Relaxed structures from a DFT study of Mo on Ru's site at the coherent twin boundary on (10-12) in Ru (P63/mmc)

They can include metastable forms and reference structures, such as a clean host or a free molecule. Learned potentials proposed many of the starting structures, and made any amorphous part.

A guest at one site (MoRu263), relaxed in r2SCAN:
264
Lattice="8.1128 -6.3332 0 8.1128 6.3332 0 0 0 34.8499" pbc="T T T"
Ru 2.703 -0.398 0.459
Ru 5.408 -0.398 0.459
Ru 8.113 -0.397 0.458
Ru 10.816 -0.397 0.458
Ru 13.522 -0.398 0.459
Ru 8.114 5.936 0.459
Ru 5.409 -4.147 0.977
Ru 8.113 -4.145 0.978
Ru 10.817 -4.145 0.978
Ru 5.409 2.186 0.977
Ru 8.113 2.186 0.978
Ru 10.817 2.186 0.978
Ru 4.056 -2.139 2.014
Ru 6.76 -2.139 2.013
Ru 9.465 -2.139 2.016
Ru 12.17 -2.139 2.013
Ru 6.761 4.194 2.014
Ru 9.465 4.195 2.013
Ru 1.352 0.457 2.558
Ru 4.056 0.454 2.557
Ru 6.762 0.455 2.554
Ru 9.465 0.454 2.558
Ru 12.168 0.455 2.554
Ru 14.874 0.454 2.557
Ru 5.409 -3.861 3.608
Ru 8.113 -3.859 3.614
Ru 10.817 -3.859 3.614
Ru 5.408 2.472 3.608
Ru 8.114 2.472 3.614
Ru 10.816 2.472 3.614
Ru 2.704 -1.27 4.106
Ru 5.408 -1.273 4.106
Ru 8.117 -1.271 4.106
Ru 10.813 -1.271 4.106
Ru 13.522 -1.273 4.106
Ru 8.113 5.063 4.106
Ru 1.352 0.72 5.186
Ru 4.055 0.718 5.187
Ru 6.761 0.718 5.186
Ru 9.465 0.714 5.196
Ru 12.169 0.718 5.186
Ru 14.875 0.718 5.187
Ru 4.058 -3.034 5.71
Ru 6.762 -3.038 5.712
Ru 9.465 -3.029 5.724
Ru 12.168 -3.038 5.712
Ru 6.759 3.299 5.71
Ru 9.465 3.298 5.721
Ru 2.703 -1.036 6.687
Ru 5.404 -1.043 6.68
Ru 8.099 -1.032 6.697
Ru 10.831 -1.032 6.697
Ru 13.526 -1.043 6.68
Ru 8.114 5.298 6.687
Ru 8.114 -4.645 7.324
Ru 2.703 1.688 7.324
Ru 5.407 1.702 7.331
Ru 8.107 1.701 7.328
Ru 10.823 1.701 7.328
Ru 13.523 1.702 7.331
Ru 9.465 -2.767 8.64
Ru 4.059 -2.742 8.64
Ru 6.765 -2.743 8.64
Ru 12.165 -2.743 8.64
Ru 1.352 -0.164 8.64
Ru 4.058 -0.156 8.64
Ru 6.703 -0.153 8.64
Mo 9.465 -0.169 8.64
Ru 12.227 -0.153 8.64
Ru 14.872 -0.156 8.64
Ru 6.758 3.591 8.64
Ru 9.465 3.576 8.64
Ru 5.407 1.702 9.948
Ru 13.523 1.702 9.948
Ru 8.114 -4.645 9.955
Ru 2.703 1.688 9.955
Ru 8.107 1.701 9.951
Ru 10.823 1.701 9.951
Ru 2.703 -1.036 10.593
Ru 5.404 -1.043 10.599
Ru 8.099 -1.032 10.582
Ru 10.831 -1.032 10.582
Ru 13.526 -1.043 10.599
Ru 8.114 5.298 10.593
Ru 4.058 -3.034 11.57
Ru 6.762 -3.038 11.567
Ru 9.465 -3.029 11.555
Ru 12.168 -3.038 11.567
Ru 6.759 3.299 11.57
Ru 9.465 3.298 11.558
Ru 1.352 0.72 12.093
Ru 4.055 0.718 12.092
Ru 6.761 0.718 12.093
Ru 9.465 0.714 12.084
Ru 12.169 0.718 12.093
Ru 14.875 0.718 12.092
Ru 2.704 -1.27 13.173
Ru 5.408 -1.273 13.174
Ru 8.117 -1.271 13.174
Ru 10.813 -1.271 13.174
Ru 13.522 -1.273 13.174
Ru 8.113 5.063 13.173
Ru 5.409 -3.861 13.671
Ru 8.113 -3.859 13.666
Ru 10.817 -3.859 13.666
Ru 5.408 2.472 13.671
Ru 8.114 2.472 13.666
Ru 10.816 2.472 13.666
Ru 1.352 0.457 14.722
Ru 4.056 0.454 14.722
Ru 6.762 0.455 14.725
Ru 9.465 0.454 14.721
Ru 12.168 0.455 14.725
Ru 14.874 0.454 14.722
Ru 4.056 -2.139 15.265
Ru 6.76 -2.139 15.266
Ru 9.465 -2.139 15.263
Ru 12.17 -2.139 15.266
Ru 6.761 4.194 15.265
Ru 9.465 4.195 15.266
Ru 5.409 -4.147 16.302
Ru 8.113 -4.145 16.301
Ru 10.817 -4.145 16.301
Ru 5.409 2.186 16.302
Ru 8.113 2.186 16.302
Ru 10.817 2.186 16.302
Ru 2.703 -0.398 16.821
Ru 5.408 -0.398 16.82
Ru 8.113 -0.397 16.821
Ru 10.816 -0.397 16.821
Ru 13.522 -0.398 16.82
Ru 8.114 5.936 16.821
Ru 4.056 -2.418 17.888
Ru 6.761 -2.417 17.887
Ru 9.465 -2.418 17.887
Ru 12.169 -2.417 17.887
Ru 6.761 3.915 17.888
Ru 9.465 3.915 17.889
Ru 6.761 -5.001 18.406
Ru 9.465 -5.002 18.407
Ru 4.056 1.332 18.406
Ru 6.761 1.331 18.407
Ru 9.465 1.332 18.407
Ru 12.169 1.331 18.407
Ru 2.704 -0.677 19.444
Ru 5.409 -0.676 19.444
Ru 8.113 -0.676 19.444
Ru 10.817 -0.676 19.444
Ru 13.521 -0.676 19.444
Ru 8.113 5.656 19.444
Ru 5.409 -3.27 19.984
Ru 8.113 -3.269 19.984
Ru 10.817 -3.269 19.984
Ru 5.408 3.063 19.984
Ru 8.113 3.064 19.984
Ru 10.817 3.064 19.984
Ru 1.352 1.045 21.042
Ru 4.056 1.045 21.042
Ru 6.761 1.045 21.041
Ru 9.465 1.045 21.042
Ru 12.169 1.045 21.041
Ru 14.874 1.045 21.042
Ru 4.057 -1.544 21.536
Ru 6.761 -1.544 21.536
Ru 9.465 -1.544 21.536
Ru 12.169 -1.544 21.536
Ru 6.76 4.789 21.536
Ru 9.465 4.789 21.536
Ru 5.408 -3.534 22.615
Ru 8.113 -3.534 22.614
Ru 10.817 -3.534 22.614
Ru 5.409 2.799 22.615
Ru 8.113 2.799 22.614
Ru 10.817 2.799 22.614
Ru 8.112 -6.115 23.146
Ru 2.705 0.218 23.146
Ru 5.408 0.218 23.146
Ru 8.113 0.218 23.146
Ru 10.817 0.218 23.146
Ru 13.522 0.218 23.146
Ru 4.056 -1.78 24.114
Ru 6.761 -1.779 24.114
Ru 9.465 -1.78 24.115
Ru 12.169 -1.779 24.114
Ru 6.761 4.553 24.114
Ru 9.465 4.554 24.114
Ru 6.761 -4.509 24.755
Ru 9.465 -4.508 24.755
Ru 4.056 1.824 24.755
Ru 6.761 1.824 24.755
Ru 9.465 1.824 24.755
Ru 12.169 1.824 24.755
Ru 5.408 -2.656 26.065
Ru 8.112 -2.656 26.065
Ru 10.818 -2.656 26.065
Ru 2.704 -0.067 26.065
Ru 5.408 -0.067 26.065
Ru 8.113 -0.067 26.065
Ru 10.817 -0.067 26.065
Ru 13.522 -0.067 26.065
Ru 5.409 3.677 26.065
Ru 8.113 3.676 26.065
Ru 10.817 3.676 26.065
Ru 8.113 6.266 26.065
Ru 6.761 -4.509 27.374
Ru 9.465 -4.508 27.374
Ru 4.056 1.824 27.374
Ru 6.761 1.824 27.374
Ru 9.465 1.824 27.374
Ru 12.169 1.824 27.374
Ru 4.056 -1.78 28.015
Ru 6.761 -1.779 28.015
Ru 9.465 -1.78 28.015
Ru 12.169 -1.779 28.015
Ru 6.761 4.553 28.015
Ru 9.465 4.554 28.015
Ru 8.112 -6.115 28.983
Ru 2.705 0.218 28.983
Ru 5.408 0.218 28.984
Ru 8.113 0.218 28.983
Ru 10.817 0.218 28.983
Ru 13.522 0.218 28.984
Ru 5.408 -3.534 29.515
Ru 8.113 -3.534 29.515
Ru 10.817 -3.534 29.515
Ru 5.409 2.799 29.515
Ru 8.113 2.799 29.515
Ru 10.817 2.799 29.515
Ru 4.057 -1.544 30.593
Ru 6.761 -1.544 30.593
Ru 9.465 -1.544 30.593
Ru 12.169 -1.544 30.593
Ru 6.76 4.789 30.593
Ru 9.465 4.789 30.593
Ru 1.352 1.045 31.087
Ru 4.056 1.045 31.088
Ru 6.761 1.045 31.088
Ru 9.465 1.045 31.087
Ru 12.169 1.045 31.088
Ru 14.874 1.045 31.088
Ru 5.409 -3.27 32.145
Ru 8.113 -3.269 32.145
Ru 10.817 -3.269 32.145
Ru 5.408 3.063 32.145
Ru 8.113 3.064 32.145
Ru 10.817 3.064 32.145
Ru 2.704 -0.677 32.685
Ru 5.409 -0.676 32.686
Ru 8.113 -0.676 32.685
Ru 10.817 -0.676 32.685
Ru 13.521 -0.676 32.686
Ru 8.113 5.656 32.685
Ru 6.761 -5.001 33.723
Ru 9.465 -5.002 33.722
Ru 4.056 1.332 33.723
Ru 6.761 1.331 33.723
Ru 9.465 1.332 33.722
Ru 12.169 1.331 33.723
Ru 4.056 -2.418 34.241
Ru 6.761 -2.417 34.242
Ru 9.465 -2.418 34.242
Ru 12.169 -2.417 34.242
Ru 6.761 3.915 34.241
Ru 9.465 3.915 34.24

A guest at one site (MoRu263), relaxed in r2SCAN:
264
Lattice="8.1128 -6.3332 0 8.1128 6.3332 0 0 0 34.8499" pbc="T T T"
Ru 2.705 -0.398 0.459
Ru 5.408 -0.397 0.46
Ru 8.113 -0.398 0.46
Ru 10.817 -0.398 0.46
Ru 13.522 -0.397 0.46
Ru 8.113 5.935 0.459
Ru 5.409 -4.147 0.978
Ru 8.112 -4.147 0.977
Ru 10.818 -4.147 0.977
Ru 5.409 2.186 0.978
Ru 8.113 2.186 0.978
Ru 10.816 2.186 0.978
Ru 4.057 -2.139 2.015
Ru 6.761 -2.138 2.015
Ru 9.465 -2.141 2.016
Ru 12.169 -2.138 2.015
Ru 6.761 4.194 2.015
Ru 9.465 4.196 2.016
Ru 1.352 0.455 2.558
Ru 4.056 0.454 2.558
Ru 6.761 0.455 2.556
Ru 9.465 0.453 2.558
Ru 12.169 0.455 2.556
Ru 14.874 0.454 2.558
Ru 5.407 -3.861 3.615
Ru 8.11 -3.861 3.61
Ru 10.82 -3.861 3.61
Ru 5.41 2.472 3.615
Ru 8.112 2.473 3.614
Ru 10.818 2.473 3.614
Ru 2.704 -1.27 4.108
Ru 5.41 -1.272 4.108
Ru 8.112 -1.27 4.11
Ru 10.818 -1.27 4.11
Ru 13.52 -1.272 4.108
Ru 8.113 5.063 4.108
Ru 1.352 0.726 5.193
Ru 4.058 0.717 5.181
Ru 6.758 0.723 5.184
Ru 9.465 0.719 5.188
Ru 12.172 0.723 5.184
Ru 14.872 0.717 5.181
Ru 4.058 -3.033 5.72
Ru 6.763 -3.035 5.719
Ru 9.465 -3.028 5.717
Ru 12.167 -3.035 5.719
Ru 6.76 3.301 5.72
Ru 9.465 3.3 5.716
Ru 2.703 -1.04 6.689
Ru 5.412 -1.037 6.689
Ru 8.106 -1.034 6.69
Ru 10.824 -1.034 6.69
Ru 13.518 -1.037 6.689
Ru 8.114 5.293 6.689
Ru 8.105 -4.66 7.313
Ru 2.712 1.673 7.313
Ru 5.405 1.693 7.329
Ru 8.115 1.701 7.327
Ru 10.815 1.701 7.327
Ru 13.525 1.693 7.329
Ru 4.051 -2.748 8.64
Ru 6.775 -2.734 8.64
Mo 9.465 -2.745 8.64
Ru 12.155 -2.734 8.64
Ru 1.352 -0.154 8.64
Ru 4.057 -0.166 8.64
Ru 9.465 -0.155 8.64
Ru 14.873 -0.166 8.64
Ru 6.764 -0.147 8.64
Ru 12.166 -0.147 8.64
Ru 6.766 3.585 8.64
Ru 9.465 3.588 8.64
Ru 8.105 -4.66 9.967
Ru 2.712 1.673 9.967
Ru 5.405 1.693 9.951
Ru 8.115 1.701 9.952
Ru 10.815 1.701 9.952
Ru 13.525 1.693 9.951
Ru 2.703 -1.04 10.59
Ru 5.412 -1.037 10.591
Ru 8.106 -1.034 10.589
Ru 10.824 -1.034 10.589
Ru 13.518 -1.037 10.591
Ru 8.114 5.293 10.59
Ru 4.058 -3.033 11.559
Ru 6.763 -3.035 11.56
Ru 9.465 -3.028 11.562
Ru 12.167 -3.035 11.56
Ru 6.76 3.301 11.559
Ru 9.465 3.3 11.564
Ru 1.352 0.726 12.086
Ru 4.058 0.717 12.098
Ru 6.758 0.723 12.095
Ru 9.465 0.719 12.091
Ru 12.172 0.723 12.095
Ru 14.872 0.717 12.098
Ru 2.704 -1.27 13.171
Ru 5.41 -1.272 13.171
Ru 8.112 -1.27 13.169
Ru 10.818 -1.27 13.169
Ru 13.52 -1.272 13.171
Ru 8.113 5.063 13.171
Ru 5.407 -3.861 13.665
Ru 8.11 -3.861 13.669
Ru 10.82 -3.861 13.669
Ru 5.41 2.472 13.665
Ru 8.112 2.473 13.665
Ru 10.818 2.473 13.665
Ru 1.352 0.455 14.721
Ru 4.056 0.454 14.721
Ru 6.761 0.455 14.723
Ru 9.465 0.453 14.721
Ru 12.169 0.455 14.723
Ru 14.874 0.454 14.721
Ru 4.057 -2.139 15.264
Ru 6.761 -2.138 15.264
Ru 9.465 -2.141 15.263
Ru 12.169 -2.138 15.264
Ru 6.761 4.194 15.264
Ru 9.465 4.196 15.263
Ru 5.409 -4.147 16.301
Ru 8.112 -4.147 16.302
Ru 10.818 -4.147 16.302
Ru 5.409 2.186 16.301
Ru 8.113 2.186 16.301
Ru 10.816 2.186 16.301
Ru 2.705 -0.398 16.82
Ru 5.408 -0.397 16.82
Ru 8.113 -0.398 16.819
Ru 10.817 -0.398 16.819
Ru 13.522 -0.397 16.82
Ru 8.113 5.935 16.82
Ru 4.056 -2.418 17.886
Ru 6.761 -2.418 17.887
Ru 9.465 -2.418 17.886
Ru 12.169 -2.418 17.887
Ru 6.761 3.915 17.886
Ru 9.465 3.915 17.887
Ru 6.761 -5.002 18.406
Ru 9.465 -5.002 18.406
Ru 4.056 1.332 18.406
Ru 6.761 1.331 18.406
Ru 9.465 1.331 18.406
Ru 12.169 1.331 18.406
Ru 2.704 -0.677 19.443
Ru 5.408 -0.677 19.443
Ru 8.113 -0.676 19.443
Ru 10.817 -0.676 19.443
Ru 13.522 -0.677 19.443
Ru 8.113 5.656 19.443
Ru 5.409 -3.27 19.984
Ru 8.113 -3.27 19.983
Ru 10.817 -3.27 19.983
Ru 5.408 3.063 19.984
Ru 8.113 3.063 19.984
Ru 10.817 3.063 19.984
Ru 1.352 1.044 21.041
Ru 4.056 1.045 21.041
Ru 6.761 1.045 21.041
Ru 9.465 1.045 21.041
Ru 12.169 1.045 21.041
Ru 14.874 1.045 21.041
Ru 4.056 -1.544 21.536
Ru 6.761 -1.544 21.536
Ru 9.465 -1.544 21.536
Ru 12.169 -1.544 21.536
Ru 6.761 4.789 21.536
Ru 9.465 4.789 21.536
Ru 5.409 -3.534 22.614
Ru 8.113 -3.534 22.614
Ru 10.817 -3.534 22.614
Ru 5.409 2.799 22.614
Ru 8.113 2.799 22.614
Ru 10.817 2.799 22.614
Ru 8.113 -6.115 23.146
Ru 2.704 0.218 23.146
Ru 5.408 0.218 23.146
Ru 8.113 0.218 23.145
Ru 10.817 0.218 23.145
Ru 13.521 0.218 23.146
Ru 4.056 -1.78 24.114
Ru 6.761 -1.78 24.114
Ru 9.465 -1.78 24.114
Ru 12.169 -1.78 24.114
Ru 6.761 4.554 24.114
Ru 9.465 4.553 24.114
Ru 6.761 -4.509 24.755
Ru 9.465 -4.508 24.755
Ru 4.056 1.825 24.755
Ru 6.761 1.824 24.755
Ru 9.465 1.825 24.755
Ru 12.169 1.824 24.755
Ru 5.409 -2.656 26.065
Ru 8.113 -2.656 26.065
Ru 10.817 -2.656 26.065
Ru 2.704 -0.067 26.065
Ru 5.409 -0.067 26.065
Ru 8.113 -0.067 26.065
Ru 10.817 -0.067 26.065
Ru 13.521 -0.067 26.065
Ru 5.409 3.677 26.065
Ru 8.113 3.677 26.065
Ru 10.817 3.677 26.065
Ru 8.113 6.266 26.065
Ru 6.761 -4.509 27.374
Ru 9.465 -4.508 27.374
Ru 4.056 1.825 27.374
Ru 6.761 1.824 27.374
Ru 9.465 1.825 27.374
Ru 12.169 1.824 27.374
Ru 4.056 -1.78 28.015
Ru 6.761 -1.78 28.015
Ru 9.465 -1.78 28.015
Ru 12.169 -1.78 28.015
Ru 6.761 4.554 28.015
Ru 9.465 4.553 28.015
Ru 8.113 -6.115 28.983
Ru 2.704 0.218 28.983
Ru 5.408 0.218 28.983
Ru 8.113 0.218 28.984
Ru 10.817 0.218 28.984
Ru 13.521 0.218 28.983
Ru 5.409 -3.534 29.515
Ru 8.113 -3.534 29.515
Ru 10.817 -3.534 29.515
Ru 5.409 2.799 29.515
Ru 8.113 2.799 29.515
Ru 10.817 2.799 29.515
Ru 4.056 -1.544 30.593
Ru 6.761 -1.544 30.593
Ru 9.465 -1.544 30.593
Ru 12.169 -1.544 30.593
Ru 6.761 4.789 30.593
Ru 9.465 4.789 30.594
Ru 1.352 1.044 31.088
Ru 4.056 1.045 31.088
Ru 6.761 1.045 31.088
Ru 9.465 1.045 31.088
Ru 12.169 1.045 31.088
Ru 14.874 1.045 31.088
Ru 5.409 -3.27 32.145
Ru 8.113 -3.27 32.146
Ru 10.817 -3.27 32.146
Ru 5.408 3.063 32.145
Ru 8.113 3.063 32.145
Ru 10.817 3.063 32.145
Ru 2.704 -0.677 32.686
Ru 5.408 -0.677 32.686
Ru 8.113 -0.676 32.686
Ru 10.817 -0.676 32.686
Ru 13.522 -0.677 32.686
Ru 8.113 5.656 32.686
Ru 6.761 -5.002 33.723
Ru 9.465 -5.002 33.723
Ru 4.056 1.332 33.723
Ru 6.761 1.331 33.723
Ru 9.465 1.331 33.723
Ru 12.169 1.331 33.723
Ru 4.056 -2.418 34.243
Ru 6.761 -2.418 34.242
Ru 9.465 -2.418 34.243
Ru 12.169 -2.418 34.242
Ru 6.761 3.915 34.243
Ru 9.465 3.915 34.242

A guest at one site (MoRu263), relaxed in r2SCAN:
264
Lattice="8.1128 -6.3332 0 8.1128 6.3332 0 0 0 34.8499" pbc="T T T"
Ru 2.705 -0.4 0.456
Ru 5.409 -0.401 0.457
Ru 8.113 -0.4 0.457
Ru 10.817 -0.401 0.457
Ru 13.52 -0.4 0.456
Ru 8.113 5.933 0.458
Ru 5.409 -4.148 0.973
Ru 8.113 -4.15 0.978
Ru 10.817 -4.148 0.973
Ru 5.408 2.182 0.977
Ru 8.113 2.186 0.978
Ru 10.817 2.182 0.977
Ru 4.056 -2.144 2.01
Ru 6.76 -2.141 2.015
Ru 9.465 -2.141 2.015
Ru 12.17 -2.144 2.01
Ru 6.761 4.191 2.014
Ru 9.464 4.191 2.014
Ru 1.349 0.45 2.551
Ru 4.059 0.447 2.557
Ru 12.167 0.447 2.557
Ru 14.877 0.45 2.551
Ru 6.759 0.452 2.554
Ru 9.466 0.452 2.554
Ru 5.407 -3.865 3.608
Ru 8.113 -3.864 3.614
Ru 10.819 -3.865 3.608
Ru 5.408 2.47 3.613
Ru 8.113 2.469 3.61
Ru 10.818 2.47 3.613
Ru 2.706 -1.28 4.102
Ru 5.404 -1.269 4.103
Ru 8.113 -1.276 4.109
Ru 10.821 -1.269 4.103
Ru 13.52 -1.28 4.102
Ru 8.113 5.064 4.115
Ru 1.356 0.712 5.184
Ru 4.056 0.714 5.187
Ru 6.763 0.712 5.187
Ru 9.463 0.712 5.187
Ru 12.17 0.714 5.187
Ru 14.87 0.712 5.184
Ru 4.057 -3.037 5.717
Ru 6.753 -3.031 5.708
Ru 9.472 -3.031 5.708
Ru 12.169 -3.037 5.717
Ru 6.76 3.292 5.71
Ru 9.466 3.292 5.71
Ru 2.704 -1.038 6.684
Ru 5.409 -1.036 6.693
Ru 8.113 -1.045 6.689
Ru 10.817 -1.036 6.693
Ru 13.521 -1.038 6.684
Ru 8.113 5.281 6.694
Mo 8.113 -4.604 7.33
Ru 2.725 1.691 7.335
Ru 5.413 1.691 7.33
Ru 8.113 1.699 7.331
Ru 10.813 1.691 7.33
Ru 13.501 1.691 7.335
Ru 4.045 -2.755 8.638
Ru 12.18 -2.755 8.638
Ru 1.366 -0.156 8.635
Ru 4.045 -0.164 8.644
Ru 6.774 -0.157 8.639
Ru 9.452 -0.157 8.639
Ru 12.181 -0.164 8.644
Ru 14.859 -0.156 8.635
Ru 6.765 3.581 8.646
Ru 9.46 3.581 8.646
Ru 6.744 -2.744 8.667
Ru 9.482 -2.744 8.667
Ru 2.703 1.699 9.949
Ru 13.523 1.699 9.949
Ru 8.113 -4.649 9.968
Ru 5.409 1.691 9.953
Ru 8.113 1.695 9.952
Ru 10.816 1.691 9.953
Ru 2.705 -1.032 10.603
Ru 5.409 -1.025 10.595
Ru 8.113 -1.037 10.594
Ru 10.816 -1.025 10.595
Ru 13.521 -1.032 10.603
Ru 8.113 5.314 10.585
Ru 4.057 -3.03 11.562
Ru 6.757 -3.028 11.561
Ru 9.468 -3.028 11.561
Ru 12.169 -3.03 11.562
Ru 6.764 3.306 11.558
Ru 9.462 3.306 11.558
Ru 1.357 0.718 12.099
Ru 4.058 0.722 12.092
Ru 6.761 0.723 12.096
Ru 9.465 0.723 12.096
Ru 12.168 0.722 12.092
Ru 14.869 0.718 12.099
Ru 2.704 -1.267 13.173
Ru 5.409 -1.267 13.174
Ru 8.113 -1.269 13.171
Ru 10.817 -1.267 13.174
Ru 13.521 -1.267 13.173
Ru 8.113 5.063 13.173
Ru 5.408 -3.855 13.668
Ru 8.113 -3.859 13.669
Ru 10.818 -3.855 13.668
Ru 5.409 2.477 13.665
Ru 8.113 2.48 13.665
Ru 10.816 2.477 13.665
Ru 1.353 0.458 14.726
Ru 4.057 0.457 14.725
Ru 6.761 0.458 14.725
Ru 9.464 0.458 14.725
Ru 12.169 0.457 14.725
Ru 14.873 0.458 14.726
Ru 4.057 -2.136 15.265
Ru 6.761 -2.136 15.264
Ru 9.465 -2.136 15.264
Ru 12.169 -2.136 15.265
Ru 6.761 4.198 15.265
Ru 9.465 4.198 15.265
Ru 5.409 -4.144 16.303
Ru 8.113 -4.144 16.302
Ru 10.817 -4.144 16.303
Ru 5.409 2.19 16.301
Ru 8.113 2.188 16.302
Ru 10.817 2.19 16.301
Ru 2.704 -0.394 16.821
Ru 5.408 -0.395 16.822
Ru 8.113 -0.395 16.821
Ru 10.817 -0.395 16.822
Ru 13.521 -0.394 16.821
Ru 8.113 5.938 16.822
Ru 4.056 -2.415 17.888
Ru 6.761 -2.415 17.887
Ru 9.465 -2.415 17.887
Ru 12.169 -2.415 17.888
Ru 6.76 3.918 17.887
Ru 9.465 3.918 17.887
Ru 6.761 -5 18.407
Ru 9.465 -5 18.407
Ru 4.057 1.333 18.407
Ru 6.76 1.333 18.407
Ru 9.465 1.333 18.407
Ru 12.169 1.333 18.407
Ru 2.704 -0.675 19.444
Ru 5.409 -0.674 19.443
Ru 8.113 -0.675 19.444
Ru 10.817 -0.674 19.443
Ru 13.522 -0.675 19.444
Ru 8.113 5.658 19.444
Ru 5.408 -3.268 19.984
Ru 8.113 -3.268 19.984
Ru 10.817 -3.268 19.984
Ru 5.409 3.066 19.984
Ru 8.113 3.065 19.985
Ru 10.817 3.066 19.984
Ru 1.352 1.047 21.042
Ru 4.056 1.047 21.042
Ru 6.76 1.047 21.042
Ru 9.465 1.047 21.042
Ru 12.169 1.047 21.042
Ru 14.873 1.047 21.042
Ru 4.057 -1.543 21.536
Ru 6.761 -1.542 21.536
Ru 9.465 -1.542 21.536
Ru 12.169 -1.543 21.536
Ru 6.761 4.79 21.536
Ru 9.465 4.79 21.536
Ru 5.409 -3.533 22.614
Ru 8.113 -3.533 22.614
Ru 10.817 -3.533 22.614
Ru 5.409 2.8 22.614
Ru 8.113 2.801 22.614
Ru 10.817 2.8 22.614
Ru 8.113 -6.114 23.146
Ru 2.704 0.219 23.146
Ru 5.409 0.219 23.145
Ru 8.113 0.219 23.146
Ru 10.817 0.219 23.145
Ru 13.521 0.219 23.146
Ru 4.056 -1.778 24.114
Ru 6.761 -1.779 24.114
Ru 9.465 -1.779 24.114
Ru 12.169 -1.778 24.114
Ru 6.761 4.555 24.114
Ru 9.465 4.555 24.114
Ru 6.761 -4.508 24.755
Ru 9.465 -4.508 24.755
Ru 4.056 1.825 24.755
Ru 6.761 1.825 24.755
Ru 9.465 1.825 24.755
Ru 12.169 1.825 24.755
Ru 5.409 -2.657 26.064
Ru 8.113 -2.657 26.064
Ru 10.817 -2.657 26.064
Ru 2.704 -0.067 26.064
Ru 5.409 -0.068 26.064
Ru 8.113 -0.067 26.064
Ru 10.817 -0.068 26.064
Ru 13.521 -0.067 26.064
Ru 5.409 3.677 26.064
Ru 8.113 3.677 26.064
Ru 10.817 3.677 26.064
Ru 8.113 6.266 26.064
Ru 6.761 -4.509 27.373
Ru 9.465 -4.509 27.373
Ru 4.056 1.824 27.373
Ru 6.761 1.824 27.373
Ru 9.465 1.824 27.373
Ru 12.169 1.824 27.373
Ru 4.056 -1.78 28.014
Ru 6.761 -1.781 28.014
Ru 9.465 -1.781 28.014
Ru 12.169 -1.78 28.014
Ru 6.76 4.553 28.014
Ru 9.465 4.553 28.014
Ru 8.113 -6.117 28.982
Ru 2.704 0.217 28.982
Ru 5.408 0.217 28.981
Ru 8.113 0.217 28.982
Ru 10.817 0.217 28.981
Ru 13.521 0.217 28.982
Ru 5.409 -3.535 29.514
Ru 8.113 -3.535 29.514
Ru 10.817 -3.535 29.514
Ru 5.409 2.798 29.514
Ru 8.113 2.798 29.514
Ru 10.817 2.798 29.514
Ru 4.056 -1.546 30.592
Ru 6.761 -1.546 30.593
Ru 9.465 -1.546 30.593
Ru 12.169 -1.546 30.592
Ru 6.761 4.787 30.592
Ru 9.465 4.787 30.592
Ru 1.352 1.043 31.086
Ru 4.057 1.043 31.086
Ru 6.76 1.043 31.086
Ru 9.465 1.043 31.086
Ru 12.169 1.043 31.086
Ru 14.873 1.043 31.086
Ru 5.408 -3.272 32.144
Ru 8.113 -3.272 32.144
Ru 10.817 -3.272 32.144
Ru 5.409 3.061 32.144
Ru 8.113 3.061 32.144
Ru 10.817 3.061 32.144
Ru 2.704 -0.679 32.684
Ru 5.409 -0.679 32.684
Ru 8.113 -0.679 32.685
Ru 10.817 -0.679 32.684
Ru 13.522 -0.679 32.684
Ru 8.113 5.654 32.684
Ru 6.761 -5.004 33.722
Ru 9.465 -5.004 33.722
Ru 4.057 1.328 33.721
Ru 6.761 1.329 33.722
Ru 9.464 1.329 33.722
Ru 12.169 1.328 33.721
Ru 4.056 -2.421 34.24
Ru 6.761 -2.421 34.241
Ru 9.465 -2.421 34.241
Ru 12.169 -2.421 34.24
Ru 6.761 3.913 34.24
Ru 9.465 3.913 34.24
